Relaxed surfaces of PtS2Sr2O2H2 (P21/c)

Miller indices refer to the conventional cell with roughly a = 3.7 Å, b = 8.5 Å, c = 10.0 Å, beta = 100.8°. A slab's termination, or an adsorbate's site, needn't be the most stable one. Unless it was free, the lattice is the bulk crystal's, which may come from another functional.

A (010) slab (12 H, 12 O, 6 Pt, 12 S and 12 Sr atoms), relaxed in r2SCAN with the first 18 atoms held:
54
Lattice="3.7148 0 0 1.7741 9.6527 0 0 0 41.0451" pbc="T T F"
H 1.875 5.457 16.334
O 1.847 5.103 17.233
Sr 3.71 3.524 17.275
S 3.629 8.179 18.083
Pt 0 0 18.364
S 1.86 1.474 18.645
O 3.642 4.549 19.495
Sr 1.779 6.129 19.453
H 3.613 4.196 20.394
H 4.501 9.022 20.651
Sr 0.892 1.303 21.592
O 4.529 9.376 21.55
S 2.747 6.3 22.4
Pt 0.887 4.826 22.681
S 2.742 3.352 22.962
O 0.96 0.277 23.812
Sr 4.597 8.35 23.77
H 0.988 0.631 24.711
H 1.907 6.358 7.975
O 1.894 5.664 8.639
S 3.696 9.058 9.149
Sr 3.756 4.266 9.227
Pt 3.776 0.773 9.755
S 1.916 2.146 10.425
Sr 1.875 7.25 10.963
O 3.734 5.7 11.085
H 3.708 9.252 11.615
H 3.733 5.283 11.962
O 3.696 9.025 12.562
Sr 3.773 1.216 12.924
S 1.882 5.949 13.885
Pt 3.742 4.49 14.181
S 1.889 3.029 14.559
Sr 3.72 8.078 14.986
O 1.86 9.611 15.001
H 0.088 0.335 15.898
H 0.975 5.161 25.147
O 0.973 4.785 26.044
Sr 2.833 3.251 26.06
S 2.776 7.855 26.486
Pt 4.629 9.317 26.864
S 0.995 1.123 27.16
Sr 4.66 6.043 28.121
O 2.809 4.199 28.483
H 2.846 0.456 29.083
H 2.821 4.425 29.43
O 2.847 0.874 29.96
Sr 0.988 2.424 30.082
S 2.803 6.972 30.62
Pt 4.663 5.6 31.29
Sr 4.643 9.093 31.818
S 2.809 4.232 31.896
O 1.007 0.838 32.406
H 1.02 1.532 33.07

A (11-3) slab (20 H, 20 O, 10 Pt, 20 S and 20 Sr atoms), relaxed in r2SCAN:
90
Lattice="9.3992 0 0 -3.7034 12.9331 0 0 0 27.137" pbc="T T F"
H 7.642 3.519 6.982
O 7.234 3.948 7.739
H 3.312 12.174 7.748
O 2.376 12.391 7.8
H 2.664 0.584 8.005
S 3.524 4.457 7.983
Sr 6.125 6.048 8.057
S -2.554 10.748 8.177
Sr 0.503 11.077 8.309
O 3.513 0.476 8.447
Sr 5.635 1.768 8.395
H -0.407 7.247 8.729
Pt 2.631 6.313 8.86
O -1.12 6.627 8.927
S 2.099 8.594 8.976
S 8.587 1.582 9.11
Sr -0.006 4.431 9.21
Pt -3.449 12.481 9.258
O 5.495 7.313 10.012
H 4.597 7.002 10.2
Sr 4.794 9.712 10.242
H 1.055 2.402 10.495
O 4.791 1.889 10.702
Sr 2.831 0.498 10.816
O 1.817 2.86 10.883
S 1.623 6.431 10.893
Sr 3.912 4.132 11.087
Pt 1.198 8.695 11.167
H 5.588 1.883 11.255
S 7.014 4.283 11.257
Sr -1.774 7.3 11.308
Pt 8 2.107 11.355
H -1.814 10.133 11.409
S 0.842 11.014 11.386
S 9.19 0.085 11.457
O -2.58 9.572 11.578
H 3.204 9.441 12.628
O 4.007 9.974 12.553
Sr 3.138 12.186 13.242
Sr 1.129 2.691 13.297
H -0.463 5.049 13.275
S 0.22 8.673 13.321
O 3.139 4.076 13.4
S 5.456 6.684 13.476
Pt 6.463 4.542 13.569
Pt -0.089 11.009 13.569
S 7.47 2.4 13.661
O 0.387 5.008 13.737
S 3.306 0.411 13.816
Sr 2.397 6.393 13.84
H 3.989 4.036 13.862
Sr 6.085 9.832 13.895
H -3.381 12.576 14.509
O 5.215 12.044 14.584
O 2.403 12.445 15.559
S 3.736 8.999 15.68
H 1.637 11.884 15.728
Sr 5.301 1.784 15.829
Pt 4.926 6.977 15.782
S -1.019 11.004 15.751
S 5.912 4.802 15.88
H -2.061 7.202 15.882
Pt 2.329 0.39 15.97
Sr -0.386 4.952 16.05
S 1.903 2.653 16.244
O 1.71 6.224 16.254
Sr 0.695 8.586 16.321
O -1.265 7.195 16.435
H 2.472 6.682 16.642
H 8.329 2.082 16.937
Sr 4.428 12.306 16.895
O 7.431 1.771 17.125
Sr 3.532 4.654 17.927
Pt 3.272 9.537 17.879
S 4.339 7.502 18.027
S 1.428 0.491 18.161
O 4.646 2.457 18.21
Pt 0.896 2.771 18.277
H 3.934 1.837 18.408
Sr 7.291 7.316 18.742
O 0.014 8.609 18.69
Sr -0.68 10.941 18.828
S 2.377 11.27 18.96
Sr 6.801 3.037 19.08
H 0.863 8.5 19.132
S 0.002 4.627 19.154
O -2.553 9.627 19.337
O 5.692 5.136 19.398
H 5.91 9.843 19.389
H 5.283 5.565 20.155

A (11-3) slab (28 H, 28 O, 14 Pt, 28 S and 28 Sr atoms), relaxed in r2SCAN:
126
Lattice="9.3992 0 0 -3.7034 12.9331 0 0 0 32.2308" pbc="T T F"
H 7.687 3.548 7.04
O 7.285 4.007 7.783
H 3.335 12.212 7.811
O 2.4 12.431 7.87
H 2.7 0.675 8.046
S 3.564 4.502 8.023
Sr 6.173 6.088 8.11
S -2.526 10.736 8.124
Sr 0.505 11.128 8.33
O 3.541 0.538 8.495
Sr 5.68 1.807 8.451
H -0.378 7.306 8.79
Pt 2.683 6.386 8.866
S 8.66 1.633 9.033
O -1.076 6.672 8.994
S 2.138 8.665 8.977
Sr 0.06 4.477 9.23
Pt -3.404 12.508 9.165
O 5.525 7.295 10.109
H 4.605 7.012 10.226
Sr 4.875 9.711 10.213
H 1.055 2.475 10.638
O 4.837 1.912 10.773
Sr 2.849 0.552 10.857
S 1.7 6.504 10.904
O 1.865 2.902 10.96
Sr 3.957 4.166 11.106
Pt 1.222 8.758 11.175
S 9.237 0.111 11.346
H 5.646 1.94 11.307
Pt 8.076 2.148 11.299
S 7.065 4.326 11.294
Sr -1.722 7.292 11.377
S 0.791 11.064 11.408
H -1.783 10.132 11.494
O -2.549 9.556 11.606
H 3.178 9.381 12.501
O 4.01 9.877 12.531
Sr 3.199 12.147 13.007
H -0.347 5.049 13.122
S 0.275 8.728 13.331
Sr 1.233 2.728 13.406
O 3.237 4.12 13.425
S 7.56 2.397 13.594
Pt 6.533 4.532 13.646
O 0.477 5.052 13.628
Pt -0.158 11.045 13.608
Sr 2.501 6.431 13.84
S 5.564 6.701 13.776
H 4.059 4.069 13.932
Sr 6.065 9.707 13.911
S 3.143 0.42 13.95
H -3.326 12.5 14.237
O 5.265 11.976 14.31
O 2.461 12.216 15.313
H 1.617 11.749 15.374
H -1.823 7.307 15.519
Sr 5.45 1.611 15.626
S -1.126 10.975 15.765
Sr -0.324 4.944 15.934
S 5.984 4.66 15.972
Pt 2.147 0.347 16.115
O 1.673 6.356 16.094
Pt 4.995 6.813 16.115
O -1.083 7.271 16.137
Sr 0.914 8.682 16.297
S 4.005 8.966 16.259
S 1.716 2.652 16.465
Sr 4.539 12.015 16.604
H 2.413 6.32 16.712
O 7.529 1.411 16.918
H 8.372 1.878 16.857
O 4.724 1.65 17.921
H 3.916 1.127 17.993
S 1.151 0.274 18.28
Sr 3.924 3.92 18.32
H 5.93 9.558 18.298
Sr -1.911 7.195 18.391
S 4.425 6.926 18.455
Pt 0.748 2.582 18.623
O 0.113 8.575 18.603
Pt 3.456 9.094 18.585
S 2.429 11.23 18.637
O -2.647 9.506 18.806
Sr -0.643 10.899 18.824
S 0.315 4.899 18.899
H 0.937 8.578 19.109
Sr 6.79 1.48 19.224
O 5.98 3.75 19.7
H 6.812 4.246 19.73
O 3.139 4.07 20.625
H 2.373 3.494 20.737
S -0.201 2.563 20.823
S 4.455 0.583 20.884
Sr 2.312 6.334 20.854
S 2.924 9.301 20.936
Pt 1.913 11.478 20.932
H 4.344 11.686 20.923
Pt -0.632 4.868 21.056
Sr 6.032 9.46 21.125
S -1.11 7.122 21.327
O -1.275 10.725 21.27
Sr 1.444 0.141 21.374
O 5.152 11.714 21.457
H -0.465 11.152 21.592
Sr 5.114 3.915 22.017
H 5.384 6.615 22.005
O 4.464 6.332 22.122
Sr 0.53 9.149 23.001
Pt 3.994 1.119 23.066
O 1.666 6.955 23.237
S 1.33 11.994 23.197
S 7.851 4.961 23.254
H 0.968 6.321 23.441
Pt 7.306 7.24 23.365
O 0.752 0.156 23.735
Sr 4.309 11.82 23.78
Sr 0.085 2.498 23.9
S 3.116 2.891 24.107
Sr 3.816 7.539 24.121
H 1.593 0.018 24.185
S 6.425 9.124 24.208
O 7.589 1.196 24.361
H 6.654 1.414 24.419
O 2.704 9.62 24.448
H 2.302 10.078 25.191

A (102) slab (16 H, 16 O, 8 Pt, 16 S and 16 Sr atoms), relaxed in r2SCAN:
72
Lattice="8.634 0 0 0 13.3374 0 0 0 24.4729" pbc="T T F"
H 1.577 5.714 7.154
H 2.74 12.382 7.154
O 0.773 5.207 7.301
O 3.544 11.876 7.301
S 4.409 6.44 7.809
S 8.542 13.109 7.809
Sr 1.003 2.914 7.901
Sr 3.314 9.583 7.901
H 6.493 3.264 8.208
H 6.458 9.933 8.208
Sr 7.436 6.031 8.301
Sr 5.515 12.7 8.301
O 7.358 3.563 8.52
O 5.593 10.232 8.52
Pt 4.18 4.353 8.637
Pt 0.137 11.022 8.637
S 3.941 1.996 8.683
S 0.376 8.664 8.683
O 0.946 2.565 10.295
O 3.371 9.234 10.295
H 1.78 2.954 10.586
H 2.537 9.622 10.586
Sr 1.139 0.144 10.656
Sr 3.178 6.813 10.656
S 4.348 3.912 10.844
S 8.603 10.58 10.844
Sr 7.294 3.102 10.933
Sr 5.657 9.771 10.933
Pt 4.201 1.6 11.033
Pt 0.116 8.268 11.033
S 0.183 5.899 11.101
S 4.134 12.568 11.101
H 6.598 0.286 11.178
H 6.353 6.955 11.178
O 7.458 0.691 11.351
O 5.493 7.36 11.351
O 3.141 6.497 13.122
O 1.176 13.166 13.122
H 2.036 0.233 13.295
H 2.281 6.902 13.295
S 4.5 1.289 13.372
Pt 8.518 5.589 13.44
S 8.451 7.958 13.372
Pt 4.433 12.258 13.44
Sr 2.977 4.086 13.54
Sr 1.34 10.755 13.54
S 0.031 3.277 13.629
S 4.286 9.946 13.629
Sr 7.495 0.376 13.817
Sr 5.456 7.044 13.817
H 6.097 4.235 13.887
H 6.854 10.903 13.887
O 5.263 4.623 14.178
O 7.688 11.292 14.178
Pt 8.497 2.835 15.836
S 8.258 5.193 15.79
Pt 4.454 9.504 15.836
S 4.693 11.862 15.79
O 3.041 3.625 15.953
O 1.276 10.294 15.953
Sr 3.119 1.157 16.172
Sr 1.198 7.826 16.172
H 2.176 3.924 16.265
H 2.141 10.593 16.265
Sr 5.32 4.274 16.572
Sr 7.631 10.943 16.572
S 0.092 0.748 16.664
S 4.225 7.417 16.664
O 5.09 1.981 17.172
O 7.861 8.65 17.172
H 5.894 1.475 17.319
H 7.057 8.144 17.319

A (001) slab (8 H, 8 O, 4 Pt, 8 S and 8 Sr atoms), relaxed in r2SCAN with the first 18 atoms held:
36
Lattice="3.7148 0 0 0 8.634 0 0 0 32.8273" pbc="T T F"
S 0.085 0.281 12.526
Sr 2.832 3.228 12.698
H 2.929 6.347 13.37
O 2.901 5.448 13.724
Pt 1.941 0 14
O 0.981 3.186 14.277
H 0.952 2.287 14.631
Sr 1.049 5.406 15.303
S 0.081 8.353 15.475
S 2.913 4.036 17.353
Sr 1.945 1.089 17.524
H 2.042 6.604 18.196
O 2.014 7.503 18.55
Pt 1.054 4.317 18.827
O 0.094 1.131 19.104
H 0.065 2.03 19.458
Sr 0.162 7.545 20.13
S 2.909 4.598 20.301
S 1.143 4.192 7.722
Sr 3.484 1.583 8.242
H 3.669 7.006 8.237
O 3.681 7.831 8.743
Pt 2.976 4.449 9.224
O 1.646 1.339 9.728
H 1.59 2.221 10.125
Sr 1.839 7.605 10.404
S 1.093 4.702 10.706
S 1.901 0.385 22.121
Sr 1.155 3.289 22.424
H 1.404 6.538 22.702
O 1.348 5.656 23.1
Pt 0.018 0.132 23.603
O 3.028 3.514 24.085
H 3.04 2.689 24.59
Sr 3.225 5.9 24.585
S 1.852 8.509 25.105
